Relaxed structures from a DFT study of an adlayer of C6H6 on Al-terminated Al3Ti(110)

They can include metastable forms and reference structures, such as a clean host or a free molecule. Learned potentials proposed many of the starting structures, and made any amorphous part.

A slab (Al88C42H42Ti24), relaxed in rev-vdW-DF2 with the first 64 atoms held:
196
Lattice="13.8447 0 0 -3.1364 13.4847 0 0 0 27.5" pbc="T T F"
Al 2.4 0.843 6
Al 9.322 0.843 6
Al 0.277 2.528 6
Al 7.2 2.528 6
Al 5.077 4.214 6
Al 11.999 4.214 6
Al 2.954 5.9 6
Al 9.877 5.9 6
Al 0.832 7.585 6
Al 7.754 7.585 6
Al -1.291 9.271 6
Al 5.631 9.271 6
Al 3.509 10.956 6
Al 10.431 10.956 6
Al 1.386 12.642 6
Al 8.309 12.642 6
Al 0 0 7.355
Ti 6.922 0 7.355
Al 4.8 1.686 7.355
Ti 11.722 1.686 7.355
Ti 2.677 3.371 7.355
Al 9.599 3.371 7.355
Al 0.554 5.057 7.355
Ti 7.477 5.057 7.355
Ti -1.568 6.742 7.355
Al 5.354 6.742 7.355
Ti 3.232 8.428 7.355
Al 10.154 8.428 7.355
Al 1.109 10.114 7.355
Ti 8.031 10.114 7.355
Ti -1.014 11.799 7.355
Al 5.909 11.799 7.355
Al 2.4 0.843 8.71
Al 9.322 0.843 8.71
Al 0.277 2.528 8.71
Al 7.2 2.528 8.71
Al 5.077 4.214 8.71
Al 11.999 4.214 8.71
Al 2.954 5.9 8.71
Al 9.877 5.9 8.71
Al 0.832 7.585 8.71
Al 7.754 7.585 8.71
Al -1.291 9.271 8.71
Al 5.631 9.271 8.71
Al 3.509 10.956 8.71
Al 10.431 10.956 8.71
Al 1.386 12.642 8.71
Al 8.309 12.642 8.71
Ti 0 0 10.066
Al 6.922 0 10.066
Ti 4.8 1.686 10.066
Al 11.722 1.686 10.066
Al 2.677 3.371 10.066
Ti 9.599 3.371 10.066
Ti 0.554 5.057 10.066
Al 7.477 5.057 10.066
Al -1.568 6.742 10.066
Ti 5.354 6.742 10.066
Al 3.232 8.428 10.066
Ti 10.154 8.428 10.066
Ti 1.109 10.114 10.066
Al 8.031 10.114 10.066
Al -1.014 11.799 10.066
Ti 5.909 11.799 10.066
Al 9.339 0.841 11.397
Al 2.404 0.86 11.437
Al 5.082 4.225 11.425
Al 12 4.202 11.386
Al 2.955 5.898 11.391
Al 9.871 5.88 11.389
Al 0.828 7.571 11.402
Al -1.299 9.26 11.393
Al 3.513 10.95 11.381
Al 10.437 10.961 11.376
Al 1.389 12.641 11.391
Al 0.289 2.511 11.492
Al 7.176 2.534 11.456
Al 7.754 7.585 11.463
Al 5.651 9.272 11.459
Al 8.312 12.644 11.457
Ti 3.206 8.43 12.747
Ti 3.813 13.437 12.739
Ti 11.669 1.68 12.814
Ti 7.451 5.045 12.842
Ti -1.565 6.728 12.761
Ti 8.067 10.094 12.774
Ti -0.991 11.78 12.758
Al 0.005 0.008 12.92
Al 4.855 1.69 12.878
Ti 2.694 3.369 12.855
Al 9.531 3.352 12.907
Al 5.383 6.804 12.897
Al 10.153 8.375 12.941
Al 5.949 11.79 12.876
Al 0.539 5.036 13.008
Al 1.105 10.093 12.955
Al 9.292 0.782 14.029
Al 11.933 4.266 14.013
Al 9.914 5.862 14.018
Al 2.922 5.968 14.029
Al -1.265 9.242 14.023
Al 10.532 10.865 13.998
Al 3.475 10.96 14.014
Al 1.454 12.606 14.035
Al 2.465 0.672 14.091
Al 4.972 4.259 14.071
Al 0.836 7.605 14.085
Al 7.226 2.301 14.182
Al 0.047 2.541 14.221
Al 7.85 7.471 14.192
Al 5.442 9.242 14.16
Al 8.425 12.412 14.171
H 11.754 1.475 14.831
H 2.567 3.083 15.073
H 7.328 4.872 15.115
H 7.55 10.181 15.097
C 10.773 1.126 15.381
C 2.318 2.054 15.54
C 6.363 4.41 15.541
C 6.768 9.529 15.644
C 0.86 2.152 16.017
C 6.686 2.974 15.985
C 7.511 8.241 16.016
C 7.97 13.224 15.954
H 5.755 2.38 16.103
H 9.95 3.054 16.209
H 7.056 12.645 16.21
H 0.422 1.159 16.26
C 10.576 2.179 16.418
H 5.289 6.139 16.492
H 6.813 7.511 16.476
H 4.191 1.31 16.572
C 3.283 1.912 16.679
C 5.947 5.287 16.677
H -0.458 7.846 16.787
H 5.471 10.948 16.84
C 0.628 7.865 16.904
H 0.747 10.026 16.912
C 6.367 10.316 16.851
H -1.525 12.543 16.905
H 0.817 5.704 16.97
C 1.333 6.663 17.049
C 8.588 8.524 17.007
C 1.301 9.09 17.009
H 11.058 10.39 16.985
H 9.482 7.894 17.055
C 8.847 13.266 17.144
C 0.71 3.043 17.191
C 7.421 2.901 17.269
H 12.291 5.36 17.319
C 2.706 6.683 17.314
C 2.673 9.105 17.261
H -0.278 3.445 17.435
C 3.374 7.906 17.422
H 3.199 10.058 17.359
H 9.392 12.365 17.445
H 7.989 1.999 17.52
H 9.816 5.517 17.473
H 3.242 5.741 17.453
C 11.201 2.045 17.617
H 4.446 7.937 17.637
C -2.023 10.608 17.737
C -1.32 11.815 17.695
C 3.004 2.539 17.847
C 12.035 0.898 17.915
C 6.418 5.027 17.922
C 8.402 9.509 17.924
C 7.171 10.275 17.944
C 1.76 3.262 18.027
C 7.3 3.902 18.177
C 11.825 5.662 18.261
C 10.436 5.762 18.34
H 11.077 2.817 18.381
H 0.179 13.045 18.636
H 3.703 2.478 18.686
C -1.765 9.68 18.748
H 9.151 9.698 18.698
C -0.358 12.095 18.667
H 12.663 0.922 18.809
H 6.126 5.668 18.76
H 11.532 8.734 18.782
H 6.92 10.851 18.838
H 1.637 3.891 18.913
H 7.805 3.833 19.143
H -0.145 5.865 19.321
C -1.233 5.941 19.382
C 9.832 6.17 19.532
H 8.747 6.273 19.58
C -0.797 9.958 19.714
C -0.095 11.164 19.675
H 0.661 11.38 20.432
H -0.588 9.226 20.498
C 12.007 6.332 20.577
C 10.617 6.456 20.649
H -1.224 6.547 21.454
H 10.145 6.776 21.579

A slab (Al88C42H42Ti24), relaxed in rev-vdW-DF2 with the first 64 atoms held:
196
Lattice="13.8447 0 0 -3.1364 13.4847 0 0 0 27.5" pbc="T T F"
Al 2.4 0.843 6
Al 9.322 0.843 6
Al 0.277 2.528 6
Al 7.2 2.528 6
Al 5.077 4.214 6
Al 11.999 4.214 6
Al 2.954 5.9 6
Al 9.877 5.9 6
Al 0.832 7.585 6
Al 7.754 7.585 6
Al -1.291 9.271 6
Al 5.631 9.271 6
Al 3.509 10.956 6
Al 10.431 10.956 6
Al 1.386 12.642 6
Al 8.309 12.642 6
Al 0 0 7.355
Ti 6.922 0 7.355
Al 4.8 1.686 7.355
Ti 11.722 1.686 7.355
Ti 2.677 3.371 7.355
Al 9.599 3.371 7.355
Al 0.554 5.057 7.355
Ti 7.477 5.057 7.355
Ti -1.568 6.742 7.355
Al 5.354 6.742 7.355
Ti 3.232 8.428 7.355
Al 10.154 8.428 7.355
Al 1.109 10.114 7.355
Ti 8.031 10.114 7.355
Ti -1.014 11.799 7.355
Al 5.909 11.799 7.355
Al 2.4 0.843 8.71
Al 9.322 0.843 8.71
Al 0.277 2.528 8.71
Al 7.2 2.528 8.71
Al 5.077 4.214 8.71
Al 11.999 4.214 8.71
Al 2.954 5.9 8.71
Al 9.877 5.9 8.71
Al 0.832 7.585 8.71
Al 7.754 7.585 8.71
Al -1.291 9.271 8.71
Al 5.631 9.271 8.71
Al 3.509 10.956 8.71
Al 10.431 10.956 8.71
Al 1.386 12.642 8.71
Al 8.309 12.642 8.71
Ti 0 0 10.066
Al 6.922 0 10.066
Ti 4.8 1.686 10.066
Al 11.722 1.686 10.066
Al 2.677 3.371 10.066
Ti 9.599 3.371 10.066
Ti 0.554 5.057 10.066
Al 7.477 5.057 10.066
Al -1.568 6.742 10.066
Ti 5.354 6.742 10.066
Al 3.232 8.428 10.066
Ti 10.154 8.428 10.066
Ti 1.109 10.114 10.066
Al 8.031 10.114 10.066
Al -1.014 11.799 10.066
Ti 5.909 11.799 10.066
Al 0.257 2.539 11.438
Al 7.209 2.538 11.39
Al 2.959 5.925 11.377
Al 9.851 5.89 11.365
Al 7.732 7.575 11.4
Al -1.285 9.284 11.374
Al 5.627 9.274 11.364
Al 3.495 10.951 11.447
Al 10.436 10.973 11.382
Al 1.386 12.627 11.441
Al 8.318 12.665 11.412
Al 2.412 0.833 11.456
Al 9.341 0.825 11.457
Al 5.093 4.199 11.467
Al 11.977 4.214 11.477
Al 0.826 7.59 11.478
Ti 2.632 3.449 12.682
Ti 12.184 6.784 12.693
Ti 8.033 10.114 12.739
Ti 11.736 1.653 12.835
Ti 7.487 5.034 12.826
Al 0.471 5.116 12.833
Ti 3.252 8.336 12.819
Al 4.752 1.738 12.869
Al 9.613 3.341 12.913
Al 5.374 6.656 12.909
Al 10.101 8.435 12.903
Al 1.122 10.032 12.893
Ti -0.972 11.8 12.868
Al 5.915 11.821 12.908
Ti 3.721 13.468 12.873
Al 0.1 0.073 12.96
Al 7.155 2.536 14.008
Al 2.853 5.836 14.008
Al 9.865 5.952 13.978
Al 5.751 9.187 13.976
Al -1.407 9.251 13.989
Al 10.415 10.901 14.017
Al 8.383 12.521 14.035
Al 7.799 7.602 14.066
Al 3.616 10.669 14.134
Al 1.397 12.646 14.121
Al 9.164 0.883 14.17
Al 2.411 1.185 14.214
Al 0.331 2.721 14.185
Al 4.774 4.163 14.229
Al 0.464 7.503 14.247
Al 11.843 4.263 14.281
H 2.957 8.437 14.818
H -1.223 12.086 14.838
H 4.002 13.173 14.82
H 7.212 5.05 14.899
H 11.675 1.528 15.008
C 2.921 7.387 15.333
C 7.116 4.017 15.421
C -0.213 12.303 15.365
C 3.02 12.879 15.399
C 11.438 0.479 15.456
H -0.597 5.354 15.721
C 3.256 11.467 15.939
C 2.751 0.221 15.977
C 9.988 0.499 15.968
C 5.694 4.01 16.016
C 1.517 7.299 15.958
C -0.023 3.303 16.097
C 12.754 4.407 16.064
H 5.017 7.05 16.08
H 0.402 10.267 16.091
H 6.461 12.948 16.111
H 3.729 0.684 16.239
H 5.584 1.373 16.245
H 5.324 2.986 16.235
H 9.206 3.64 16.176
H 1.251 6.247 16.22
H 2.308 10.942 16.191
C 4.021 7.427 16.335
H 10.298 13.339 16.283
H -0.512 2.369 16.448
C 8.21 4.017 16.436
C -0.079 11.212 16.366
C 12.445 0.256 16.529
C 6.068 0.419 16.459
H 2.087 3.361 16.931
H 9.902 6.896 16.96
C 1.042 3.658 17.084
H 7.434 7.155 17.125
C 9.466 7.891 17.069
H 11.376 8.904 17.084
C 10.291 9.016 17.143
C 4.112 11.411 17.14
C 1.96 0.229 17.228
C 8.076 8.038 17.152
C 1.367 8.1 17.192
C 9.848 1.218 17.259
C 5.562 4.758 17.282
C 7.518 9.308 17.333
C 9.727 10.285 17.308
C 12.246 4.702 17.436
H 6.434 9.417 17.407
H 4.547 10.449 17.424
C 8.339 10.431 17.412
H 10.372 11.164 17.38
H 8.881 1.634 17.544
H 1.556 1.177 17.596
H 4.563 5.022 17.642
H 11.217 5.038 17.604
C 3.771 7.947 17.565
H 0.361 8.33 17.561
C -0.616 11.368 17.605
H 7.908 11.425 17.552
C 6.662 0.222 17.665
C 7.961 4.5 17.68
C 12.151 0.624 17.802
C 2.457 8.433 17.932
C 4.252 12.492 17.95
C -1.29 12.59 17.984
C 10.896 1.27 18.121
C 6.652 4.997 18.057
C 0.675 4.301 18.225
H 4.57 7.985 18.313
H -0.545 10.558 18.336
H 6.612 1.007 18.425
H 8.76 4.508 18.428
C -0.716 4.646 18.467
H 12.891 0.48 18.596
H 2.342 8.995 18.862
H 4.861 12.435 18.855
H -1.826 12.622 18.936
H 1.42 4.543 18.988
H 6.539 5.498 19.022
H 10.79 1.763 19.09
H -1.028 4.907 19.481

A slab (Al88C42H42Ti24), relaxed in rev-vdW-DF2 with the first 64 atoms held:
196
Lattice="13.8447 0 0 -3.1364 13.4847 0 0 0 27.5" pbc="T T F"
Al 2.4 0.843 6
Al 9.322 0.843 6
Al 0.277 2.528 6
Al 7.2 2.528 6
Al 5.077 4.214 6
Al 11.999 4.214 6
Al 2.954 5.9 6
Al 9.877 5.9 6
Al 0.832 7.585 6
Al 7.754 7.585 6
Al -1.291 9.271 6
Al 5.631 9.271 6
Al 3.509 10.956 6
Al 10.431 10.956 6
Al 1.386 12.642 6
Al 8.309 12.642 6
Al 0 0 7.355
Ti 6.922 0 7.355
Al 4.8 1.686 7.355
Ti 11.722 1.686 7.355
Ti 2.677 3.371 7.355
Al 9.599 3.371 7.355
Al 0.554 5.057 7.355
Ti 7.477 5.057 7.355
Ti -1.568 6.742 7.355
Al 5.354 6.742 7.355
Ti 3.232 8.428 7.355
Al 10.154 8.428 7.355
Al 1.109 10.114 7.355
Ti 8.031 10.114 7.355
Ti -1.014 11.799 7.355
Al 5.909 11.799 7.355
Al 2.4 0.843 8.71
Al 9.322 0.843 8.71
Al 0.277 2.528 8.71
Al 7.2 2.528 8.71
Al 5.077 4.214 8.71
Al 11.999 4.214 8.71
Al 2.954 5.9 8.71
Al 9.877 5.9 8.71
Al 0.832 7.585 8.71
Al 7.754 7.585 8.71
Al -1.291 9.271 8.71
Al 5.631 9.271 8.71
Al 3.509 10.956 8.71
Al 10.431 10.956 8.71
Al 1.386 12.642 8.71
Al 8.309 12.642 8.71
Ti 0 0 10.066
Al 6.922 0 10.066
Ti 4.8 1.686 10.066
Al 11.722 1.686 10.066
Al 2.677 3.371 10.066
Ti 9.599 3.371 10.066
Ti 0.554 5.057 10.066
Al 7.477 5.057 10.066
Al -1.568 6.742 10.066
Ti 5.354 6.742 10.066
Al 3.232 8.428 10.066
Ti 10.154 8.428 10.066
Ti 1.109 10.114 10.066
Al 8.031 10.114 10.066
Al -1.014 11.799 10.066
Ti 5.909 11.799 10.066
Al 9.331 0.843 11.376
Al 2.393 0.863 11.401
Al 7.178 2.538 11.434
Al 12.001 4.204 11.375
Al 2.952 5.904 11.384
Al 9.876 5.875 11.377
Al 0.831 7.576 11.404
Al 7.756 7.566 11.426
Al -1.283 9.27 11.398
Al 3.514 10.966 11.428
Al 10.435 10.96 11.381
Al 0.275 2.506 11.48
Al 5.073 4.219 11.455
Al 5.647 9.26 11.454
Al 8.292 12.633 11.481
Al 1.399 12.66 11.483
Ti 6.976 0.002 12.733
Ti 3.23 8.426 12.745
Ti 8.092 10.074 12.695
Ti 11.616 1.666 12.811
Ti 7.465 5.063 12.767
Ti -1.568 6.739 12.759
Ti -1.026 11.809 12.759
Al 4.838 1.696 12.877
Ti 2.646 3.367 12.851
Al 9.519 3.377 12.874
Al 5.391 6.791 12.894
Al 10.17 8.388 12.932
Al 1.144 10.141 12.938
Al 5.939 11.727 12.924
Al 10.645 13.468 12.917
Al 0.516 5.045 12.997
Al 2.369 0.765 14.029
Al 9.248 0.771 14.008
Al 11.899 4.292 14.002
Al 9.872 5.883 14.004
Al 2.917 5.972 14.008
Al -1.252 9.268 14.038
Al 10.5 10.854 14.017
Al 4.954 4.251 14.137
Al 0.84 7.614 14.076
Al 3.539 10.866 14.14
Al 7.215 2.391 14.202
Al -0.036 2.542 14.174
Al 7.861 7.567 14.151
Al 5.58 9.203 14.296
Al 8.354 12.303 14.262
Al 1.19 12.508 14.288
H 11.794 1.455 14.772
H 2.308 3.3 14.891
C 10.772 1.194 15.296
H 7.047 4.948 15.33
C 2.214 2.251 15.404
H 6.059 0.097 15.521
C 6.171 4.347 15.746
C 2.31 12.729 15.937
C 0.782 2.211 15.966
H 9.98 3.187 15.977
C 3.306 11.558 16.022
C 7.88 13.311 15.954
C 6.752 2.963 16.083
H 6.634 6.945 16.119
C 7.323 7.823 16.061
C 6.447 9.085 16.149
H 7.11 9.982 16.057
H 0.445 1.181 16.216
H 6.924 12.786 16.18
H 4.256 1.907 16.255
H 5.963 2.205 16.274
C 10.571 2.309 16.259
C 3.26 2.302 16.46
H 2.802 10.676 16.483
H -1.44 12.102 16.478
H -0.119 6.058 16.686
H 5.455 11.562 16.714
H 4.845 5.778 16.902
H 11.066 10.046 16.918
C 4.457 11.974 16.881
C 5.693 5.088 16.958
C 0.603 3.088 17.147
H 2.303 5.763 17.148
C 0.458 6.882 17.115
H 9.198 7.167 17.14
C 8.237 7.69 17.229
H -1.238 8.217 17.246
C 8.654 13.379 17.21
C 7.607 2.982 17.29
C 1.904 13.138 17.319
H -0.404 3.414 17.423
C 1.821 6.715 17.381
C -0.169 8.092 17.436
H 8.284 2.146 17.477
C 11.119 2.22 17.5
C 5.781 9.126 17.488
C -1.905 11.952 17.458
H 4.804 9.594 17.619
H 9.091 12.463 17.616
H 0.883 13.441 17.555
C 2.979 2.873 17.656
C 11.196 10.796 17.705
C 11.86 1.053 17.919
C 1.662 3.409 17.933
C 4.231 12.788 17.945
C 2.552 7.747 17.967
C 0.564 9.13 18.016
C 6.358 4.905 18.125
H 10.978 3.04 18.212
C 7.444 3.95 18.23
H 3.616 7.613 18.172
H 1.925 0.353 18.259
C 1.924 8.955 18.284
H 0.074 10.073 18.263
C 2.874 13.186 18.268
H 3.758 2.942 18.421
C 7.787 8.101 18.441
C -1.767 12.918 18.457
C 6.454 8.659 18.571
H 5.053 13.077 18.606
H 2.493 9.766 18.744
H 1.519 4.026 18.824
H 12.408 1.082 18.862
H 6.061 5.462 19.018
C 10.6 10.597 18.951
H 8.044 3.933 19.144
H 10.005 9.7 19.13
H 5.782 0.043 19.282
H 8.389 7.951 19.342
H 6.007 8.731 19.567
C -2.359 12.718 19.705
C 10.749 11.557 19.954
H -2.25 13.474 20.485
H 10.282 11.404 20.929

A slab (Al88C48H48Ti24), relaxed in rev-vdW-DF2 with the first 64 atoms held:
208
Lattice="13.8447 0 0 -3.1364 13.4847 0 0 0 27.5" pbc="T T F"
Al 2.4 0.843 6
Al 9.322 0.843 6
Al 0.277 2.528 6
Al 7.2 2.528 6
Al 5.077 4.214 6
Al 11.999 4.214 6
Al 2.954 5.9 6
Al 9.877 5.9 6
Al 0.832 7.585 6
Al 7.754 7.585 6
Al -1.291 9.271 6
Al 5.631 9.271 6
Al 3.509 10.956 6
Al 10.431 10.956 6
Al 1.386 12.642 6
Al 8.309 12.642 6
Al 0 0 7.355
Ti 6.922 0 7.355
Al 4.8 1.686 7.355
Ti 11.722 1.686 7.355
Ti 2.677 3.371 7.355
Al 9.599 3.371 7.355
Al 0.554 5.057 7.355
Ti 7.477 5.057 7.355
Ti -1.568 6.742 7.355
Al 5.354 6.742 7.355
Ti 3.232 8.428 7.355
Al 10.154 8.428 7.355
Al 1.109 10.114 7.355
Ti 8.031 10.114 7.355
Ti -1.014 11.799 7.355
Al 5.909 11.799 7.355
Al 2.4 0.843 8.71
Al 9.322 0.843 8.71
Al 0.277 2.528 8.71
Al 7.2 2.528 8.71
Al 5.077 4.214 8.71
Al 11.999 4.214 8.71
Al 2.954 5.9 8.71
Al 9.877 5.9 8.71
Al 0.832 7.585 8.71
Al 7.754 7.585 8.71
Al -1.291 9.271 8.71
Al 5.631 9.271 8.71
Al 3.509 10.956 8.71
Al 10.431 10.956 8.71
Al 1.386 12.642 8.71
Al 8.309 12.642 8.71
Ti 0 0 10.066
Al 6.922 0 10.066
Ti 4.8 1.686 10.066
Al 11.722 1.686 10.066
Al 2.677 3.371 10.066
Ti 9.599 3.371 10.066
Ti 0.554 5.057 10.066
Al 7.477 5.057 10.066
Al -1.568 6.742 10.066
Ti 5.354 6.742 10.066
Al 3.232 8.428 10.066
Ti 10.154 8.428 10.066
Ti 1.109 10.114 10.066
Al 8.031 10.114 10.066
Al -1.014 11.799 10.066
Ti 5.909 11.799 10.066
Al 9.328 0.825 11.381
Al 0.292 2.548 11.388
Al 7.205 2.527 11.436
Al 2.964 5.909 11.403
Al 9.884 5.915 11.387
Al -1.287 9.262 11.369
Al 5.645 9.282 11.378
Al 10.429 10.935 11.395
Al 8.306 12.624 11.407
Al 1.403 12.655 11.382
Al 2.4 0.854 11.476
Al 5.092 4.189 11.463
Al 11.986 4.22 11.472
Al 0.838 7.561 11.472
Al 7.728 7.582 11.474
Al 3.493 10.959 11.458
Ti 11.759 1.63 12.745
Ti -0.99 11.761 12.732
Ti 2.621 3.386 12.835
Ti 7.53 4.986 12.833
Ti 12.202 6.76 12.804
Ti 3.272 8.376 12.804
Ti 8.008 10.117 12.804
Ti 3.777 13.475 12.831
Al 0.06 0 12.903
Al 4.78 1.723 12.905
Al 9.687 3.351 12.889
Al 0.488 5.097 12.893
Al 5.42 6.69 12.909
Al 10.081 8.439 12.871
Al 1.142 10.079 12.906
Al 5.889 11.808 12.864
Al 9.415 0.83 14.013
Al 0.237 2.463 14.007
Al 2.891 5.885 14.031
Al 9.888 5.86 14.008
Al 5.674 9.227 13.989
Al -1.401 9.36 13.993
Al 10.444 11.019 14.032
Al 1.364 12.575 13.991
Al 7.263 2.401 14.09
Al 8.332 12.645 14.074
Al 2.404 0.553 14.245
Al 12.017 3.958 14.245
Al 4.902 4.23 14.205
Al 7.799 7.366 14.234
Al 0.557 7.654 14.186
Al 3.569 10.724 14.173
H 8.232 9.858 14.739
H 2.735 3.074 14.831
H -1.429 6.518 14.755
H 2.976 8.438 14.783
H 3.885 13.169 14.812
H 7.338 4.917 14.891
C 11.4 6.29 15.315
C 7.203 9.688 15.27
C 2.866 12.894 15.317
C 1.715 2.803 15.351
C 7.165 3.892 15.444
C 2.852 7.414 15.368
C 1.993 1.443 16.017
C 5.755 4.034 16.037
H 0.866 4.752 16.049
C 11.663 4.937 15.998
C 1.449 7.515 15.982
H 10.677 8.315 15.971
C 7.492 8.358 16.003
C 3.186 11.541 15.979
H 6.411 11.687 15.982
H 5.095 1.308 16.099
H 4.913 7.02 16.128
C 7.122 10.879 16.17
C 5.824 0.52 16.294
H 1.07 0.867 16.257
H 5.287 3.076 16.331
H 9.152 3.295 16.321
C 1.522 3.919 16.314
H 10.729 4.397 16.256
H 1.063 6.538 16.328
C 11.27 7.439 16.25
H 2.296 10.947 16.273
C 3.954 7.487 16.36
H 6.597 7.821 16.369
C 8.248 3.892 16.473
H -0.229 11.156 16.52
H 12.565 0.755 16.653
H 10.114 1.001 16.983
H 11.186 11.422 16.964
C 1.372 8.456 17.12
C 8.435 8.512 17.112
C 4.117 11.672 17.111
C 2.824 1.547 17.23
C 5.692 4.94 17.191
C 12.468 5.027 17.226
C 7.923 10.893 17.275
C 6.576 0.512 17.424
H 0.396 8.836 17.435
C 2.16 3.881 17.511
C 11.893 7.387 17.459
C 3.758 8.14 17.533
H 4.626 10.779 17.486
C -0.568 11.465 17.513
H 3.279 0.643 17.641
C 12.184 1.201 17.577
C 8.075 4.628 17.599
H 4.711 5.254 17.557
H 8.86 7.613 17.568
H 12.866 4.106 17.659
C 8.704 9.739 17.652
C 4.292 12.869 17.74
C 10.807 1.344 17.758
C 2.482 8.751 17.845
C -1.933 11.62 17.76
C 2.944 2.727 17.898
C 6.815 5.286 17.881
C -1.233 6.209 17.887
H 7.926 11.769 17.933
H 6.505 1.341 18.136
H 11.825 8.242 18.14
H 2.05 4.711 18.215
H 8.871 4.673 18.35
H 4.572 8.209 18.261
H 1.429 11.617 18.329
H 0.301 1.519 18.433
H 9.399 9.822 18.491
C 0.36 11.718 18.527
C 13.068 1.626 18.571
H 4.987 12.947 18.581
H 2.41 9.405 18.717
H 3.55 2.779 18.807
H 6.744 5.941 18.753
H -0.66 6.249 18.817
C 10.31 1.92 18.929
C -2.374 12.03 19.02
H 9.232 2.041 19.06
H 10.404 12.165 19.209
C 12.57 2.197 19.744
C -0.082 12.126 19.787
C 11.193 2.348 19.922
C -1.448 12.283 20.033
H -0.583 2.535 20.519
H 0.643 12.33 20.578
H 10.807 2.801 20.837
H -1.793 12.609 21.016
